Relaxed structures from a DFT study of N on Ga's site in GaN (P63mc)

They can include metastable forms, forms that only their symmetry keeps from distorting, and reference structures, such as a clean host or a free molecule. Many lattices were held, and may come from another functional. Learned potentials proposed many of the starting structures, and made any amorphous part.

A supercell with the defect (35 Ga and 37 N atoms, charge +1, net moment 1 μB), relaxed in r2SCAN:
72
Lattice="-7.9599 2.7574 5.1846 7.9599 -2.7574 5.1846 4.7759 8.2721 5.1846" pbc="T T T"
N -0.004 1.828 1.954
Ga -1.603 0.917 2.602
Ga 1.587 0.914 2.601
N 6.364 -1.833 4.537
N -3.183 3.688 4.539
N 0.011 3.685 4.547
N 3.24 3.741 4.55
N -1.678 0.93 4.557
N 4.773 0.922 4.552
N 1.579 0.967 4.557
Ga 4.77 -0.917 5.194
Ga -0.034 1.847 5.187
Ga 6.387 1.799 5.188
Ga -3.27 1.885 5.198
Ga 3.19 1.868 5.188
Ga -1.58 4.597 5.192
Ga 1.612 4.603 5.192
Ga 4.859 4.624 5.204
Ga 3.26 7.394 5.199
N -3.2 1.839 7.13
N -0.003 1.828 7.147
N 3.176 1.836 7.149
N 6.373 1.837 7.138
N -4.786 4.596 7.138
N -1.589 4.584 7.146
N 1.591 4.601 7.147
N 4.78 4.597 7.138
N 7.965 4.604 7.138
N 0.001 7.361 7.149
N 3.192 7.352 7.132
N 4.765 -0.919 7.156
N 6.363 7.353 7.325
Ga 1.588 0.867 7.697
Ga -1.604 0.923 7.768
Ga 4.779 0.927 7.772
Ga 7.967 0.917 7.775
Ga -3.191 3.677 7.784
Ga 0.009 3.665 7.78
Ga 3.18 3.675 7.778
Ga 6.376 3.677 7.785
Ga 9.563 3.679 7.779
Ga -4.773 6.444 7.775
Ga -1.585 6.424 7.771
Ga 1.593 6.443 7.776
Ga 4.779 6.435 7.783
Ga 7.949 6.439 7.782
N 1.589 0.535 9.707
N 0.035 3.6 9.737
N 3.15 3.619 9.737
N 6.386 3.679 9.738
N 9.634 3.686 9.737
N -1.577 6.407 9.724
N 4.724 6.409 9.74
N 7.985 6.419 9.737
N 1.541 6.483 9.736
N -2.841 9.379 9.71
N -0.34 9.383 9.709
N -1.594 10.101 10.061
Ga 6.358 7.352 10.259
Ga 0.005 1.748 10.388
Ga 3.174 1.761 10.387
Ga 1.579 4.601 10.373
Ga 4.766 4.569 10.373
Ga 7.995 4.595 10.373
Ga -0.069 7.387 10.389
Ga 3.158 7.356 10.38
N 6.366 7.353 12.201
N 1.594 4.601 12.323
N 4.784 4.598 12.335
N 3.195 7.352 12.339
Ga 4.825 6.458 12.883
Ga 7.91 6.461 12.885

A supercell with the defect (35 Ga and 37 N atoms, charge +1, net moment 1 μB), relaxed in HSE06:
72
Lattice="-7.9599 2.7574 5.1846 7.9599 -2.7574 5.1846 4.7759 8.2721 5.1846" pbc="T T T"
N -0.002 1.827 1.958
Ga -1.601 0.916 2.605
Ga 1.587 0.893 2.606
N 6.364 -1.832 4.539
N -3.181 3.688 4.542
N -1.681 0.931 4.56
N 4.774 0.922 4.554
N 1.579 0.976 4.57
N 0.012 3.688 4.55
N 3.242 3.744 4.553
Ga 4.768 -0.916 5.194
Ga 6.385 1.797 5.192
Ga -3.263 1.893 5.205
Ga -0.032 1.85 5.188
Ga 3.19 1.87 5.188
Ga -1.577 4.6 5.194
Ga 1.615 4.604 5.195
Ga 4.862 4.615 5.211
Ga 3.252 7.402 5.206
N -3.202 1.838 7.133
N 6.374 1.837 7.141
N -4.788 4.595 7.141
N -1.589 4.584 7.15
N 4.78 4.599 7.142
N 7.965 4.606 7.141
N 3.193 7.352 7.136
N 4.768 -0.918 7.158
N -0.006 1.829 7.151
N 3.179 1.838 7.152
N 1.591 4.6 7.151
N 0.001 7.357 7.153
N 6.362 7.354 7.346
Ga 1.589 0.868 7.672
Ga -1.607 0.923 7.769
Ga 4.781 0.927 7.773
Ga 7.969 0.915 7.777
Ga -3.192 3.676 7.786
Ga 0.009 3.664 7.782
Ga 3.181 3.677 7.779
Ga 6.376 3.679 7.787
Ga 9.561 3.681 7.781
Ga -4.774 6.442 7.776
Ga -1.585 6.423 7.772
Ga 1.595 6.442 7.778
Ga 4.796 6.446 7.787
Ga 7.931 6.449 7.787
N 1.59 0.505 9.698
N 0.035 3.597 9.741
N 3.148 3.615 9.74
N 6.386 3.679 9.741
N 9.638 3.685 9.74
N -1.577 6.406 9.727
N 7.992 6.415 9.749
N 1.537 6.482 9.739
N -2.818 9.393 9.701
N -0.362 9.397 9.7
N 4.714 6.405 9.753
N -1.594 10.105 9.95
Ga 6.357 7.352 10.237
Ga -0.005 1.749 10.395
Ga 3.186 1.763 10.394
Ga 1.58 4.597 10.377
Ga 4.765 4.57 10.373
Ga 7.995 4.594 10.373
Ga -0.073 7.377 10.397
Ga 3.155 7.356 10.381
N 6.366 7.352 12.193
N 1.594 4.602 12.326
N 4.783 4.594 12.338
N 3.192 7.354 12.342
Ga 4.821 6.456 12.859
Ga 7.912 6.459 12.862

A supercell with the defect (35 Ga and 37 N atoms, charge +1, net moment 1 μB), relaxed in PBEsol:
72
Lattice="-7.9599 2.7574 5.1846 7.9599 -2.7574 5.1846 4.7759 8.2721 5.1846" pbc="T T T"
N -0.003 1.827 1.955
Ga -1.602 0.917 2.603
Ga 1.587 0.909 2.603
N 6.364 -1.832 4.536
N -3.183 3.688 4.539
N 0.011 3.686 4.547
N 3.24 3.742 4.55
N -1.679 0.93 4.558
N 4.773 0.922 4.552
N 1.579 0.971 4.56
Ga 4.769 -0.917 5.195
Ga -0.034 1.848 5.188
Ga 6.386 1.798 5.19
Ga -3.27 1.886 5.2
Ga 3.19 1.869 5.189
Ga -1.58 4.598 5.193
Ga 1.612 4.603 5.193
Ga 4.86 4.622 5.205
Ga 3.26 7.395 5.2
N -3.201 1.839 7.131
N -0.004 1.828 7.148
N 6.374 1.837 7.139
N -4.787 4.595 7.139
N -1.589 4.584 7.147
N 1.591 4.6 7.148
N 4.78 4.598 7.139
N 7.965 4.605 7.139
N 3.193 7.352 7.133
N 4.766 -0.919 7.157
N 3.177 1.837 7.15
N 0.001 7.359 7.15
N 6.363 7.354 7.329
Ga 1.589 0.867 7.692
Ga -1.605 0.924 7.768
Ga 4.78 0.927 7.773
Ga 7.967 0.916 7.775
Ga -3.191 3.677 7.784
Ga 0.009 3.665 7.781
Ga 3.181 3.677 7.778
Ga 6.376 3.678 7.785
Ga 9.562 3.68 7.779
Ga -4.773 6.443 7.774
Ga -1.584 6.423 7.772
Ga 1.595 6.442 7.776
Ga 4.784 6.439 7.784
Ga 7.945 6.442 7.784
N 1.589 0.518 9.707
N 0.035 3.599 9.738
N 3.149 3.619 9.737
N 6.387 3.679 9.738
N 9.636 3.686 9.737
N -1.576 6.406 9.725
N 4.721 6.407 9.743
N 7.987 6.418 9.74
N 1.54 6.484 9.736
N -2.827 9.387 9.709
N -0.354 9.392 9.708
N -1.595 10.102 10.035
Ga 6.357 7.352 10.252
Ga 0.004 1.746 10.389
Ga 3.175 1.76 10.388
Ga 1.579 4.6 10.374
Ga 4.766 4.569 10.373
Ga 7.995 4.594 10.373
Ga -0.07 7.387 10.391
Ga 3.157 7.356 10.381
N 6.366 7.353 12.198
N 1.594 4.601 12.323
N 4.784 4.596 12.335
N 3.194 7.353 12.34
Ga 4.824 6.457 12.878
Ga 7.911 6.461 12.881

A supercell with the defect (35 Ga and 37 N atoms, charge +1, net moment 1 μB), relaxed in RPBE:
72
Lattice="-7.9599 2.7574 5.1846 7.9599 -2.7574 5.1846 4.7759 8.2721 5.1846" pbc="T T T"
N -0.004 1.828 1.953
Ga -1.601 0.916 2.602
Ga 1.587 0.913 2.599
N 6.364 -1.832 4.536
N -3.184 3.688 4.538
N 0.011 3.685 4.547
N 3.24 3.743 4.549
N -1.681 0.929 4.558
N 4.772 0.922 4.552
N 1.578 0.969 4.557
Ga 4.77 -0.917 5.195
Ga -0.037 1.846 5.187
Ga 6.388 1.798 5.188
Ga -3.275 1.882 5.196
Ga 3.189 1.871 5.188
Ga -1.582 4.596 5.192
Ga 1.611 4.602 5.193
Ga 4.859 4.628 5.201
Ga 3.265 7.39 5.196
N -3.2 1.839 7.129
N -0.003 1.828 7.149
N 6.373 1.837 7.138
N -4.787 4.597 7.137
N -1.589 4.584 7.147
N 1.591 4.601 7.147
N 4.78 4.597 7.138
N 7.966 4.604 7.137
N 3.193 7.352 7.131
N 4.766 -0.92 7.158
N 3.176 1.837 7.151
N 0.002 7.36 7.151
N 6.363 7.354 7.309
Ga 1.588 0.867 7.699
Ga -1.605 0.924 7.768
Ga 4.78 0.927 7.772
Ga 7.967 0.916 7.774
Ga -3.191 3.677 7.784
Ga 0.009 3.665 7.781
Ga 3.18 3.677 7.778
Ga 6.376 3.677 7.784
Ga 9.562 3.679 7.779
Ga -4.774 6.444 7.774
Ga -1.584 6.423 7.771
Ga 1.595 6.443 7.776
Ga 4.781 6.436 7.781
Ga 7.949 6.44 7.781
N 1.589 0.529 9.713
N 0.037 3.598 9.737
N 3.148 3.619 9.738
N 6.387 3.679 9.738
N 9.637 3.685 9.737
N -1.576 6.407 9.724
N 4.723 6.408 9.739
N 7.986 6.419 9.736
N 1.54 6.486 9.736
N -2.836 9.381 9.716
N -0.345 9.385 9.715
N -1.595 10.101 10.075
Ga 6.357 7.352 10.255
Ga 0.01 1.745 10.386
Ga 3.168 1.76 10.385
Ga 1.578 4.604 10.373
Ga 4.765 4.568 10.373
Ga 7.997 4.593 10.373
Ga -0.069 7.394 10.387
Ga 3.159 7.356 10.381
N 6.366 7.353 12.199
N 1.593 4.602 12.322
N 4.784 4.597 12.336
N 3.195 7.352 12.342
Ga 4.824 6.457 12.886
Ga 7.911 6.461 12.887

A supercell with the defect (77 Ga and 79 N atoms, charge +1, net moment 1 μB), relaxed in r2SCAN:
156
Lattice="11.1438 -2.7574 5.1846 -1.592 -8.2721 10.3692 6.3679 -5.5148 -10.3692" pbc="T T T"
N 7.955 -6.422 -8.425
Ga 6.361 -7.346 -7.782
N 12.741 -7.35 -5.825
N 6.336 -7.35 -5.823
N 9.542 -7.344 -5.848
N 4.768 -4.596 -5.824
Ga 6.354 -9.193 -5.197
Ga 4.733 -6.432 -5.19
Ga 7.946 -6.436 -5.199
Ga 11.14 -6.438 -5.195
N 9.549 -9.193 -3.346
N 6.383 -9.195 -3.231
N 12.715 -9.193 -3.229
N 15.905 -9.191 -3.227
N 7.965 -6.45 -3.232
N 4.768 -6.437 -3.238
N 11.129 -6.45 -3.228
N 3.178 -3.68 -3.229
N 6.374 -3.687 -3.228
Ga 8.004 -10.087 -2.665
Ga 11.095 -10.084 -2.662
Ga 9.547 -7.409 -2.663
Ga 4.791 -10.11 -2.594
Ga 14.309 -10.108 -2.59
Ga 6.361 -7.353 -2.608
Ga 12.736 -7.351 -2.604
Ga 15.92 -7.351 -2.594
Ga 4.775 -4.598 -2.595
Ga 7.967 -4.612 -2.593
N 8.299 -9.919 -0.661
N 10.807 -9.917 -0.659
N 9.551 -7.74 -0.66
N 6.373 -7.355 -0.654
N 6.429 -12.793 -0.639
N 4.87 -10.094 -0.636
N 14.231 -10.096 -0.632
N 3.193 -7.353 -0.644
N 12.73 -7.352 -0.649
N 7.994 -4.681 -0.636
N 11.105 -4.675 -0.629
N 4.784 -4.6 -0.642
N 3.19 -1.831 -0.641
N 9.551 -9.195 -0.295
Ga 4.801 -11.934 0.004
Ga 8.041 -11.901 0.02
Ga 11.07 -11.901 0.024
Ga 14.304 -11.938 0.008
Ga 3.224 -9.189 -0.002
Ga 6.454 -9.151 0.02
Ga 12.648 -9.149 0.022
Ga 7.968 -6.526 0.02
Ga 11.133 -6.522 0.023
Ga 4.777 -6.435 -0.002
Ga 14.327 -6.433 0.003
Ga 3.188 -3.674 -0.004
Ga 6.39 -3.708 -0.005
Ga 9.545 -3.69 0.005
Ga 1.613 -0.883 -0.006
N 9.558 -14.699 1.949
N 4.785 -6.444 1.949
N 3.185 -3.677 1.95
N 6.38 -3.681 1.945
N 4.779 -11.947 1.954
N 7.97 -11.932 1.953
N 11.143 -11.932 1.956
N 14.337 -11.949 1.96
N 3.193 -9.196 1.95
N 6.389 -9.196 1.952
N 12.718 -9.194 1.954
N 1.593 -6.442 1.96
N 7.973 -6.447 1.953
N 11.134 -6.442 1.955
N 9.553 -3.674 1.954
N 9.554 -9.19 2.127
Ga 6.373 -12.859 2.589
Ga 9.557 -12.864 2.604
Ga 12.74 -12.861 2.593
Ga 4.785 -10.11 2.591
Ga 7.976 -10.103 2.621
Ga 11.131 -10.103 2.622
Ga 14.32 -10.11 2.589
Ga 3.187 -7.357 2.592
Ga 6.375 -7.357 2.604
Ga 9.554 -7.366 2.621
Ga 12.731 -7.354 2.605
Ga 1.584 -4.6 2.575
Ga 4.785 -4.601 2.571
Ga 7.967 -4.6 2.59
Ga 11.143 -4.593 2.59
Ga 3.182 -1.829 2.571
Ga 6.372 -1.84 2.587
N 14.35 -15.612 4.546
N 6.371 -12.869 4.544
N 12.765 -12.864 4.547
N 1.584 -10.115 4.546
N 4.776 -10.111 4.546
N 3.18 -7.356 4.548
N 1.569 -4.608 4.526
N 4.784 -4.601 4.521
N 7.964 -4.591 4.545
N 11.163 -4.57 4.544
N 9.561 -12.868 4.553
N 7.95 -10.115 4.578
N 11.158 -10.12 4.577
N 6.369 -7.352 4.553
N 12.738 -7.353 4.552
N 9.557 -7.332 4.577
Ga 3.176 -3.681 5.094
Ga 12.747 -14.704 5.181
Ga 4.777 -11.952 5.184
Ga 7.962 -11.951 5.197
Ga 11.16 -11.954 5.2
Ga 3.18 -9.197 5.182
Ga 6.364 -9.191 5.2
Ga 9.556 -9.188 5.185
Ga 12.742 -9.196 5.195
Ga 1.579 -6.446 5.172
Ga 4.773 -6.433 5.176
Ga 7.961 -6.428 5.197
Ga 11.151 -6.416 5.192
Ga 6.368 -3.676 5.173
Ga 9.557 -3.669 5.184
N 12.734 -14.709 7.135
N 3.185 -9.195 7.138
N 9.549 -9.191 7.146
N 1.597 -6.422 7.139
N 4.767 -6.418 7.142
N 7.949 -6.429 7.149
N 11.14 -6.426 7.141
N 7.959 -11.954 7.15
N 11.138 -11.964 7.153
N 6.361 -9.18 7.154
Ga 9.543 -12.884 7.782
Ga 12.741 -12.871 7.777
Ga 1.591 -10.111 7.775
Ga 4.778 -10.117 7.778
Ga 7.957 -10.108 7.778
Ga 11.138 -10.117 7.777
Ga 3.183 -7.358 7.765
Ga 9.546 -7.351 7.775
Ga 0.005 -7.342 7.771
Ga 6.356 -7.339 7.783
N 4.786 -10.131 9.731
N 7.941 -10.111 9.736
N 11.123 -10.133 9.735
N 3.19 -7.358 9.719
N 6.31 -7.288 9.741
N 9.527 -7.347 9.734
Ga 11.123 -11.979 10.369
Ga 3.194 -9.204 10.368
Ga 6.351 -9.169 10.371
Ga 9.539 -9.193 10.369
N 11.142 -11.945 12.324
N 6.368 -9.182 12.322
N 9.554 -9.188 12.323
Ga 7.962 -10.105 12.96
